Relaxed surfaces of MgTiNi2Sb2 (I-42d)

Miller indices refer to the conventional cell with roughly a = 6.0 Å, c = 11.9 Å. A slab's termination, or an adsorbate's site, needn't be the most stable one. Unless it was free, the lattice is the bulk crystal's, which may come from another functional.

A (110) slab (4 Mg, 8 Ni, 8 Sb and 4 Ti atoms), relaxed in RPBE:
24
Lattice="7.4257 0 0 -2.4931 6.9947 0 0 0 21.2783" pbc="T T F"
Sb 4.932 1.76 7.281
Sb -0.095 5.294 7.289
Mg 2.493 3.509 7.372
Ni 2.545 6.192 7.535
Ni -0.101 2.626 7.619
Ti 4.885 6.993 7.632
Sb 1.32 1.742 9.55
Ti -1.212 3.47 9.543
Ni -1.314 6.056 9.541
Mg 1.207 6.989 9.524
Sb 3.683 5.188 9.572
Ni 3.8 2.643 9.65
Ni 0.087 2.643 11.628
Sb 5.033 1.742 11.728
Ti 2.501 3.47 11.735
Sb -0.03 5.188 11.706
Ni 2.399 6.056 11.737
Mg 4.92 6.989 11.754
Ti 1.172 6.993 13.646
Ni 3.612 2.626 13.659
Ni -1.168 6.192 13.744
Mg -1.219 3.509 13.907
Sb 1.22 1.76 13.997
Sb 3.618 5.294 13.989

A (110) slab with H added as an adsorbate (1 H, 4 Mg, 8 Ni, 8 Sb and 4 Ti atoms), relaxed in RPBE with the first 12 atoms held:
25
Lattice="7.4257 0 0 -2.4931 6.9947 0 0 0 21.2783" pbc="T T F"
Sb 4.932 1.76 6.031
Sb -0.095 5.294 6.039
Mg 2.493 3.509 6.122
Ni 2.545 6.192 6.285
Ni -0.101 2.626 6.369
Ti 4.885 6.993 6.382
Sb 1.32 1.742 8.3
Ti -1.212 3.47 8.293
Sb 3.683 5.188 8.322
Ni -1.314 6.056 8.291
Mg 1.207 6.989 8.274
Ni 3.8 2.643 8.4
Sb 5.03 1.726 10.419
Ni 0.082 2.634 10.391
Ti 2.515 3.462 10.496
Sb -0.007 5.183 10.48
Ni 2.43 6.046 10.499
Mg 4.932 6.975 10.515
Ti 3.754 0.034 12.461
Ni 3.697 2.538 12.45
Ni -1.143 6.175 12.507
Sb 1.256 1.751 12.691
Mg 6.165 3.4 12.7
Sb 3.671 5.236 12.715
H 4.45 1.568 13.537

A (102) slab (8 Mg, 16 Ni, 16 Sb and 8 Ti atoms), relaxed in RPBE:
48
Lattice="6.0522 0 0 0 17.1413 0 0 0 21.2872" pbc="T T F"
Sb 2.969 4.349 7.246
Sb 2.952 8.524 7.248
Sb 3.051 0.057 7.344
Sb 3.012 12.798 7.316
Mg 0.051 0.016 7.374
Mg 0.023 12.844 7.362
Ni 4.572 2.318 7.521
Ti 6.002 4.316 7.601
Ni 4.612 6.448 7.555
Ti 6.004 8.558 7.598
Ni 4.45 10.594 7.624
Ni 4.388 14.999 7.6
Mg 3.042 2.159 9.527
Mg 2.982 6.405 9.512
Ni 1.476 8.648 9.515
Sb 0.087 14.978 9.529
Sb 0.056 2.08 9.552
Ni 1.395 4.29 9.592
Sb 0.001 6.465 9.636
Ti 3.037 10.725 9.553
Sb 0.027 10.784 9.578
Ni 1.655 12.858 9.596
Ti 3.092 15.017 9.552
Ni 1.585 17.075 9.666
Ni 4.611 15.082 11.621
Ti 0.066 -0.001 11.735
Ni 4.681 2.158 11.691
Sb 3.054 4.232 11.709
Ti 0.011 4.291 11.734
Sb 3.027 8.551 11.652
Ni 4.422 10.726 11.696
Sb 3.082 12.936 11.735
Sb 3.113 0.038 11.758
Ni 4.503 6.368 11.773
Mg 6.008 8.611 11.775
Mg 0.015 12.857 11.76
Ni 1.362 0.017 13.687
Ni 1.424 4.422 13.663
Ti 2.978 6.458 13.69
Ni 1.586 8.568 13.732
Ti 2.976 10.7 13.687
Ni 1.545 12.698 13.767
Mg 3.049 2.172 13.925
Sb 0.025 14.959 13.943
Mg 3.077 15 13.913
Sb 6.038 2.218 13.971
Sb 5.978 6.492 14.04
Sb 5.995 10.667 14.041

A (102) slab with H added as an adsorbate (1 H, 8 Mg, 16 Ni, 16 Sb and 8 Ti atoms), relaxed in RPBE with the first 24 atoms held:
49
Lattice="6.0522 0 0 0 17.1413 0 0 0 21.2872" pbc="T T F"
Sb 2.969 4.349 5.996
Sb 2.952 8.524 5.998
Mg 0.051 0.016 6.124
Sb 3.051 0.057 6.094
Mg 0.023 12.844 6.112
Sb 3.012 12.798 6.066
Ni 4.572 2.318 6.271
Ni 4.612 6.448 6.305
Ti 6.004 8.558 6.348
Ti 6.002 4.316 6.351
Ni 4.45 10.594 6.374
Ni 4.388 14.999 6.35
Sb 0.056 2.08 8.302
Mg 3.042 2.159 8.277
Ni 1.395 4.29 8.342
Mg 2.982 6.405 8.262
Ni 1.476 8.648 8.265
Ti 3.037 10.725 8.303
Sb 0.027 10.784 8.328
Ni 1.655 12.858 8.346
Sb 0.087 14.978 8.279
Ti 3.092 15.017 8.302
Sb 0.001 6.465 8.386
Ni 1.585 17.075 8.416
Sb 3.045 4.24 10.399
Sb 3.032 8.532 10.417
Ni 4.419 10.721 10.441
Ni 4.612 15.083 10.373
Ti 0.074 0.004 10.494
Sb 3.12 0.052 10.519
Ni 4.683 2.169 10.461
Ti 0.014 4.29 10.499
Ni 4.515 6.361 10.518
Mg 6.009 8.608 10.525
Mg 0.013 12.855 10.509
Sb 3.083 12.932 10.483
Ni 1.381 0.03 12.438
Ni 1.507 4.417 12.443
Ti 2.982 10.686 12.429
Ti 2.992 6.372 12.477
Ni 1.584 8.549 12.484
Ni 1.549 12.692 12.511
Mg 3.083 15 12.648
Sb 0.012 2.222 12.702
Mg 3.076 2.312 12.721
Sb 0.041 14.961 12.687
Sb 5.981 6.463 12.756
Sb 5.998 10.656 12.786
H 2.694 4.706 13.538

A (102) slab with H added as an adsorbate (1 H, 8 Mg, 16 Ni, 16 Sb and 8 Ti atoms), relaxed in RPBE with the first 24 atoms held:
49
Lattice="6.0522 0 0 0 17.1413 0 0 0 21.2872" pbc="T T F"
Sb 2.969 4.349 5.996
Sb 2.952 8.524 5.998
Mg 0.051 0.016 6.124
Sb 3.051 0.057 6.094
Mg 0.023 12.844 6.112
Sb 3.012 12.798 6.066
Ni 4.572 2.318 6.271
Ni 4.612 6.448 6.305
Ti 6.004 8.558 6.348
Ti 6.002 4.316 6.351
Ni 4.45 10.594 6.374
Ni 4.388 14.999 6.35
Sb 0.056 2.08 8.302
Mg 3.042 2.159 8.277
Ni 1.395 4.29 8.342
Mg 2.982 6.405 8.262
Ni 1.476 8.648 8.265
Ti 3.037 10.725 8.303
Sb 0.027 10.784 8.328
Ni 1.655 12.858 8.346
Sb 0.087 14.978 8.279
Ti 3.092 15.017 8.302
Sb 0.001 6.465 8.386
Ni 1.585 17.075 8.416
Sb 3.108 0.04 10.431
Sb 3.034 8.553 10.399
Ni 4.425 10.731 10.445
Ni 4.613 15.1 10.398
Ti 0.06 0.003 10.498
Ni 4.684 2.14 10.461
Sb 3.07 4.215 10.481
Ti 0.025 4.292 10.49
Ni 4.51 6.367 10.522
Mg 6.014 8.613 10.528
Mg 0.018 12.855 10.502
Sb 3.087 12.956 10.501
Ni 1.447 4.414 12.417
Ti 2.994 6.462 12.432
Ti 2.988 10.705 12.431
Ni 1.53 0.017 12.507
Ni 1.597 8.573 12.481
Ni 1.558 12.72 12.511
Sb 0.117 14.982 12.619
Sb 0.074 2.188 12.66
Mg 3.156 2.003 12.77
Sb 5.995 6.487 12.792
Sb 6.013 10.678 12.791
Mg 3.162 15.156 12.752
H 2.779 17.124 13.549

A (101) slab (8 Mg, 16 Ni, 16 Sb and 8 Ti atoms), relaxed in RPBE:
48
Lattice="6.0522 0 0 0 13.5624 0 0 0 25.5323" pbc="T T F"
Ni 4.295 11.478 7.661
Sb 2.917 9.377 7.888
Mg 3.124 2.655 8.037
Sb 0.032 2.779 7.974
Mg 6.034 9.406 8.056
Ni 1.474 0.742 8.878
Ni 4.462 7.432 8.886
Sb 2.995 5.396 9.265
Sb 0.036 12.251 9.269
Ti 6.037 5.358 9.433
Ti 3.026 12.164 9.463
Ni 4.656 3.419 10.109
Ni 1.625 10.175 10.076
Ti 0.026 1.388 10.713
Sb 0.023 8.157 10.745
Ti 3.032 8.159 10.706
Sb 3.075 1.389 10.766
Ni 1.509 6.147 11.31
Ni 4.572 12.937 11.316
Mg 0.025 10.881 12.047
Sb 0.018 4.106 12.142
Mg 3.038 4.106 12.05
Sb 3.055 10.88 12.128
Ni 1.437 2.056 12.772
Ni 4.463 8.821 12.76
Sb 3.044 6.77 13.39
Sb 0.029 13.558 13.404
Mg 0.012 6.77 13.482
Mg 3.051 13.558 13.486
Ni 4.535 4.73 14.222
Ni 1.546 11.502 14.216
Ti 0.006 2.718 14.826
Sb 3.049 2.719 14.787
Sb 0.048 9.487 14.766
Ti 3.052 9.488 14.819
Ni 1.63 7.458 15.423
Ni 4.651 0.701 15.456
Ti 3.011 5.518 16.099
Ti 0 12.275 16.07
Sb 6.021 5.48 16.267
Sb 3.062 12.187 16.263
Ni 1.436 3.445 16.646
Ni 4.5 10.134 16.654
Mg 3.008 1.47 17.476
Mg 0.097 8.222 17.496
Sb 5.944 1.499 17.644
Sb 3.058 8.097 17.559
Ni 1.269 12.96 17.871

A (101) slab with H added as an adsorbate (1 H, 8 Mg, 16 Ni, 16 Sb and 8 Ti atoms), relaxed in RPBE with the first 31 atoms held:
49
Lattice="6.0522 0 0 0 13.5624 0 0 0 25.5323" pbc="T T F"
Ni 4.295 11.478 6.411
Sb 2.917 9.377 6.638
Sb 0.032 2.779 6.724
Mg 3.124 2.655 6.787
Mg 6.034 9.406 6.806
Ni 1.474 0.742 7.628
Ni 4.462 7.432 7.636
Sb 2.995 5.396 8.015
Sb 0.036 12.251 8.019
Ti 6.037 5.358 8.183
Ti 3.026 12.164 8.213
Ni 1.625 10.175 8.826
Ni 4.656 3.419 8.859
Ti 0.026 1.388 9.463
Sb 3.075 1.389 9.516
Sb 0.023 8.157 9.495
Ti 3.032 8.159 9.456
Ni 1.509 6.147 10.06
Ni 4.572 12.937 10.066
Mg 3.038 4.106 10.8
Mg 0.025 10.881 10.797
Sb 0.018 4.106 10.892
Sb 3.055 10.88 10.878
Ni 1.437 2.056 11.522
Ni 4.463 8.821 11.51
Sb 3.044 6.77 12.14
Mg 0.012 6.77 12.232
Sb 0.029 13.558 12.154
Mg 3.051 13.558 12.236
Ni 4.535 4.73 12.972
Ni 1.546 11.502 12.966
Sb 3.038 2.71 13.478
Sb 0.057 9.485 13.522
Ti 0.007 2.733 13.585
Ti 3.057 9.484 13.573
Ni 4.661 0.729 14.224
Ni 1.639 7.441 14.194
Ti 0.028 12.296 14.833
Ti 3.051 5.469 14.927
Sb 6.031 5.453 14.983
Sb 3.09 12.21 15.002
Ni 1.537 3.489 15.426
Ni 4.499 10.137 15.398
Mg 3.087 1.627 16.247
Mg 0.046 8.157 16.218
Sb 3.047 8.117 16.311
Sb 6.012 1.516 16.372
H 2.743 4.058 16.357
Ni 1.334 12.999 16.611

A (101) slab with H added as an adsorbate (1 H, 8 Mg, 16 Ni, 16 Sb and 8 Ti atoms), relaxed in RPBE with the first 31 atoms held:
49
Lattice="6.0522 0 0 0 13.5624 0 0 0 25.5323" pbc="T T F"
Ni 4.295 11.478 6.411
Sb 2.917 9.377 6.638
Sb 0.032 2.779 6.724
Mg 3.124 2.655 6.787
Mg 6.034 9.406 6.806
Ni 1.474 0.742 7.628
Ni 4.462 7.432 7.636
Sb 2.995 5.396 8.015
Sb 0.036 12.251 8.019
Ti 6.037 5.358 8.183
Ti 3.026 12.164 8.213
Ni 1.625 10.175 8.826
Ni 4.656 3.419 8.859
Ti 0.026 1.388 9.463
Sb 3.075 1.389 9.516
Sb 0.023 8.157 9.495
Ti 3.032 8.159 9.456
Ni 1.509 6.147 10.06
Ni 4.572 12.937 10.066
Mg 3.038 4.106 10.8
Mg 0.025 10.881 10.797
Sb 0.018 4.106 10.892
Sb 3.055 10.88 10.878
Ni 1.437 2.056 11.522
Ni 4.463 8.821 11.51
Sb 3.044 6.77 12.14
Mg 0.012 6.77 12.232
Sb 0.029 13.558 12.154
Mg 3.051 13.558 12.236
Ni 4.535 4.73 12.972
Ni 1.546 11.502 12.966
Sb 0.036 9.495 13.527
Ti 0.02 2.721 13.567
Sb 3.069 2.703 13.559
Ti 3.039 9.489 13.573
Ni 4.657 0.685 14.213
Ni 1.625 7.459 14.171
Ti 3.028 5.521 14.841
Ti 0.013 12.279 14.846
Sb 6.041 5.46 15.009
Sb 3.069 12.208 14.965
Ni 1.478 3.442 15.391
Ni 4.461 10.122 15.412
Mg 0.052 8.172 16.235
Sb 0.001 1.463 16.267
Sb 3.03 8.087 16.322
Mg 3.15 1.447 16.439
Ni 1.521 13.1 16.71
H 2.617 0.143 17.755
